Relaxed structures: Al5As3Se3

Hydrostatic pressure was applied to Al5As3Se3. The atoms and the lattice relaxed at each pressure.

Al5As3Se3 (Pmm2), relaxed in HSE06 (VASP):
{"group": "Pmm2", "cell": {"a": 3.947, "b": 11.833, "c": 5.67}, "sites": [["Al", "1a", 0, 0, 0.0004], ["Al", "2g", 0, 0.3416, 0.0117], ["Al", "2h", 0.5, 0.169, 0.5043], ["As", "1c", 0.5, 0, 0.2554], ["As", "2g", 0, 0.1723, 0.758], ["Se", "1b", 0, 0.5, 0.7708], ["Se", "2h", 0.5, 0.3399, 0.2711]]}

Al5As3Se3 (Pmm2), relaxed in PBEsol (GPAW):
{"group": "Pmm2", "cell": {"a": 3.945, "b": 11.815, "c": 5.642}, "sites": [["Al", "1a", 0, 0, 0.9994], ["Al", "2g", 0, 0.3433, 0.012], ["Al", "2h", 0.5, 0.1706, 0.5034], ["As", "1c", 0.5, 0, 0.2559], ["As", "2g", 0, 0.1733, 0.7588], ["Se", "1b", 0, 0.5, 0.7607], ["Se", "2h", 0.5, 0.345, 0.2764]]}

Al5As3Se3 (Pmm2), at 0.5 GPa, relaxed in HSE06 (VASP):
{"group": "Pmm2", "cell": {"a": 3.937, "b": 11.797, "c": 5.648}, "sites": [["Al", "1a", 0, 0, 0.0004], ["Al", "2g", 0, 0.3421, 0.0117], ["Al", "2h", 0.5, 0.1695, 0.5043], ["As", "1c", 0.5, 0, 0.2558], ["As", "2g", 0, 0.1725, 0.7584], ["Se", "1b", 0, 0.5, 0.7679], ["Se", "2h", 0.5, 0.3411, 0.2721]]}

Al5As3Se3 (Pmm2), at 0.5 GPa, relaxed in PBEsol (GPAW):
{"group": "Pmm2", "cell": {"a": 3.933, "b": 11.78, "c": 5.618}, "sites": [["Al", "1a", 0, 0, 0.9993], ["Al", "2g", 0, 0.3439, 0.012], ["Al", "2h", 0.5, 0.1711, 0.5032], ["As", "1c", 0.5, 0, 0.2562], ["As", "2g", 0, 0.1736, 0.7593], ["Se", "1b", 0, 0.5, 0.7575], ["Se", "2h", 0.5, 0.3463, 0.2775]]}

Al5As3Se3 (Pmm2), at 0.5 GPa, relaxed in r2SCAN (VASP):
{"group": "Pmm2", "cell": {"a": 3.94, "b": 11.803, "c": 5.638}, "sites": [["Al", "1a", 0, 0, 0.001], ["Al", "2g", 0, 0.3423, 0.0111], ["Al", "2h", 0.5, 0.1696, 0.5047], ["As", "1c", 0.5, 0, 0.2563], ["As", "2g", 0, 0.1725, 0.7586], ["Se", "1b", 0, 0.5, 0.7663], ["Se", "2h", 0.5, 0.3413, 0.2723]]}

Al5As3Se3 (Pmm2), at 1 GPa, relaxed in HSE06 (VASP):
{"group": "Pmm2", "cell": {"a": 3.926, "b": 11.762, "c": 5.628}, "sites": [["Al", "1a", 0, 0, 0.0004], ["Al", "2g", 0, 0.3426, 0.0116], ["Al", "2h", 0.5, 0.1699, 0.5042], ["As", "1c", 0.5, 0, 0.2561], ["As", "2g", 0, 0.1727, 0.7588], ["Se", "1b", 0, 0.5, 0.7651], ["Se", "2h", 0.5, 0.3422, 0.2731]]}

Al5As3Se3 (Pmm2), at 1 GPa, relaxed in PBEsol (GPAW):
{"group": "Pmm2", "cell": {"a": 3.923, "b": 11.746, "c": 5.594}, "sites": [["Al", "1a", 0, 0, 0.9992], ["Al", "2g", 0, 0.3445, 0.012], ["Al", "2h", 0.5, 0.1715, 0.5031], ["As", "1c", 0.5, 0, 0.2566], ["As", "2g", 0, 0.1739, 0.7597], ["Se", "1b", 0, 0.5, 0.7544], ["Se", "2h", 0.5, 0.3475, 0.2786]]}

Al5As3Se3 (Pmm2), at 1 GPa, relaxed in r2SCAN (VASP):
{"group": "Pmm2", "cell": {"a": 3.93, "b": 11.77, "c": 5.619}, "sites": [["Al", "1a", 0, 0, 0.0009], ["Al", "2g", 0, 0.3428, 0.0111], ["Al", "2h", 0.5, 0.17, 0.5046], ["As", "1c", 0.5, 0, 0.2566], ["As", "2g", 0, 0.1727, 0.759], ["Se", "1b", 0, 0.5, 0.7637], ["Se", "2h", 0.5, 0.3423, 0.2731]]}

Al5As3Se3 (Pmm2), at 1.5 GPa, relaxed in HSE06 (VASP):
{"group": "Pmm2", "cell": {"a": 3.916, "b": 11.73, "c": 5.608}, "sites": [["Al", "1a", 0, 0, 0.0003], ["Al", "2g", 0, 0.3431, 0.0116], ["Al", "2h", 0.5, 0.1703, 0.5042], ["As", "1c", 0.5, 0, 0.2564], ["As", "2g", 0, 0.173, 0.7591], ["Se", "1b", 0, 0.5, 0.7624], ["Se", "2h", 0.5, 0.3433, 0.274]]}

Al5As3Se3 (Pmm2), at 1.5 GPa, relaxed in PBEsol (GPAW):
{"group": "Pmm2", "cell": {"a": 3.912, "b": 11.715, "c": 5.572}, "sites": [["Al", "1a", 0, 0, 0.9991], ["Al", "2g", 0, 0.3451, 0.012], ["Al", "2h", 0.5, 0.172, 0.5029], ["As", "1c", 0.5, 0, 0.257], ["As", "2g", 0, 0.1741, 0.7601], ["Se", "1b", 0, 0.5, 0.7516], ["Se", "2h", 0.5, 0.3486, 0.2796]]}

Al5As3Se3 (Pmm2), at 1.5 GPa, relaxed in r2SCAN (VASP):
{"group": "Pmm2", "cell": {"a": 3.92, "b": 11.739, "c": 5.599}, "sites": [["Al", "1a", 0, 0, 0.0009], ["Al", "2g", 0, 0.3432, 0.0111], ["Al", "2h", 0.5, 0.1703, 0.5046], ["As", "1c", 0.5, 0, 0.2569], ["As", "2g", 0, 0.1729, 0.7593], ["Se", "1b", 0, 0.5, 0.7612], ["Se", "2h", 0.5, 0.3433, 0.274]]}

Al5As3Se3 (Pmm2), at 2 GPa, relaxed in HSE06 (VASP):
{"group": "Pmm2", "cell": {"a": 3.906, "b": 11.699, "c": 5.588}, "sites": [["Al", "1a", 0, 0, 0.0002], ["Al", "2g", 0, 0.3436, 0.0116], ["Al", "2h", 0.5, 0.1707, 0.5041], ["As", "1c", 0.5, 0, 0.2567], ["As", "2g", 0, 0.1732, 0.7595], ["Se", "1b", 0, 0.5, 0.7599], ["Se", "2h", 0.5, 0.3443, 0.2749]]}

Al5As3Se3 (Pmm2), at 2 GPa, relaxed in PBEsol (GPAW):
{"group": "Pmm2", "cell": {"a": 3.902, "b": 11.687, "c": 5.551}, "sites": [["Al", "1a", 0, 0, 0.9989], ["Al", "2g", 0, 0.3456, 0.012], ["Al", "2h", 0.5, 0.1724, 0.5027], ["As", "1c", 0.5, 0, 0.2573], ["As", "2g", 0, 0.1744, 0.7605], ["Se", "1b", 0, 0.5, 0.7489], ["Se", "2h", 0.5, 0.3496, 0.2806]]}

Al5As3Se3 (Pmm2), at 2 GPa, relaxed in r2SCAN (VASP):
{"group": "Pmm2", "cell": {"a": 3.911, "b": 11.71, "c": 5.58}, "sites": [["Al", "1a", 0, 0, 0.0009], ["Al", "2g", 0, 0.3436, 0.0111], ["Al", "2h", 0.5, 0.1707, 0.5045], ["As", "1c", 0.5, 0, 0.2572], ["As", "2g", 0, 0.1731, 0.7597], ["Se", "1b", 0, 0.5, 0.7588], ["Se", "2h", 0.5, 0.3442, 0.2748]]}
